Relaxed structures from a DFT study of atomic Cl adsorbed on bare In0.5Ga0.5As(110)

They can include metastable forms and reference structures, such as a clean host or a free molecule. Learned potentials proposed many of the starting structures, and made any amorphous part.

A slab (As30ClGa15In15, net moment 1 μB), relaxed in r2SCAN+rVV10 with the first 24 atoms held:
61
Lattice="10.1604 0 0 -0.0606 14.3474 0 0 0 26" pbc="T T F"
As 9.29 2.441 5
As 2.495 7.223 5.001
As 5.863 12.005 5.002
As 2.868 0.101 5.187
As 6.235 4.884 5.186
As 9.6 9.665 5.185
In 0.324 0.246 5.726
In 3.692 5.027 5.726
In 7.057 9.808 5.729
Ga 7.025 2.679 5.833
Ga 0.23 7.46 5.834
Ga 3.598 12.243 5.835
As 5.894 1.146 7.337
In 0.028 3.471 7.277
As 9.26 5.927 7.338
In 3.393 8.253 7.279
As 2.467 10.711 7.339
In 6.761 13.036 7.279
Ga 3.418 1.101 7.382
Ga 6.785 5.884 7.382
Ga -0.008 10.668 7.379
As 2.648 3.445 7.492
As 6.013 8.226 7.495
As 9.381 13.01 7.493
As 5.917 4.737 9.399
As 9.29 9.555 9.44
In 6.854 2.286 9.496
As 9.473 2.263 9.523
Ga 3.438 4.691 9.481
In 0.039 7.092 9.491
As 2.666 7.051 9.535
Ga 6.804 9.479 9.483
As 6.046 11.842 9.54
In 3.422 11.882 9.487
Ga 0.019 14.245 9.501
As 2.508 14.345 9.457
As 2.522 3.491 11.447
As 5.89 8.296 11.466
As 9.265 13.108 11.509
As 6.11 1.044 11.644
Ga 0.046 3.416 11.595
As 9.436 5.783 11.636
In 6.815 5.851 11.612
Ga 3.425 8.253 11.576
As 2.636 10.592 11.634
Ga 6.789 13.03 11.609
In 3.49 1.044 11.735
In 0.006 10.649 11.696
Ga 0.285 7.406 13.128
In 3.473 5.089 13.243
In 7.018 9.823 13.225
Ga 3.718 12.155 13.153
In 0.343 0.246 13.297
Ga 7.179 2.159 13.58
As 5.953 4.392 13.615
As 9.561 2.612 13.807
As 2.63 7.448 13.796
As 6.053 12.151 13.803
As 9.48 9.447 13.966
As 2.749 14.203 14.004
Cl 6.481 1.148 15.391

A slab (As30ClGa15In15, net moment 1 μB), relaxed in r2SCAN+rVV10 with the first 24 atoms held:
61
Lattice="10.1604 0 0 -0.0606 14.3474 0 0 0 26" pbc="T T F"
As 9.29 2.441 5
As 2.495 7.223 5.001
As 5.863 12.005 5.002
As 2.868 0.101 5.187
As 6.235 4.884 5.186
As 9.6 9.665 5.185
In 0.324 0.246 5.726
In 3.692 5.027 5.726
In 7.057 9.808 5.729
Ga 7.025 2.679 5.833
Ga 0.23 7.46 5.834
Ga 3.598 12.243 5.835
As 5.894 1.146 7.337
In 0.028 3.471 7.277
As 9.26 5.927 7.338
In 3.393 8.253 7.279
As 2.467 10.711 7.339
In 6.761 13.036 7.279
Ga 3.418 1.101 7.382
Ga 6.785 5.884 7.382
Ga -0.008 10.668 7.379
As 2.648 3.445 7.492
As 6.013 8.226 7.495
As 9.381 13.01 7.493
As 5.919 4.752 9.422
As 9.293 9.555 9.437
As 2.5 14.333 9.438
In 6.854 2.297 9.492
As 9.482 2.276 9.541
Ga 3.448 4.678 9.492
As 2.663 7.035 9.504
In 0.039 7.094 9.483
Ga 6.808 9.473 9.487
As 6.049 11.84 9.542
In 3.422 11.871 9.495
Ga 0.015 14.255 9.492
As 2.554 3.574 11.493
Ga 3.468 8.258 11.502
As 5.919 8.283 11.477
As 9.282 13.109 11.505
As 6.063 1.028 11.643
Ga 0.094 3.442 11.616
As 9.37 5.768 11.582
As 2.642 10.575 11.648
Ga 6.812 13.037 11.596
In 3.431 1.088 11.693
In 6.734 5.789 11.707
In 0.014 10.645 11.688
Ga 0.169 7.378 13.094
Ga 3.708 12.182 13.13
Ga 7.16 2.587 13.156
In 7.021 9.831 13.239
In 0.337 0.285 13.279
As 2.553 7.042 13.425
In 3.637 4.557 13.688
As 9.49 2.616 13.813
As 6.049 12.172 13.786
As 6.211 4.643 14.007
As 9.494 9.447 13.975
As 2.747 14.23 13.977
Cl 2.48 3.504 15.482
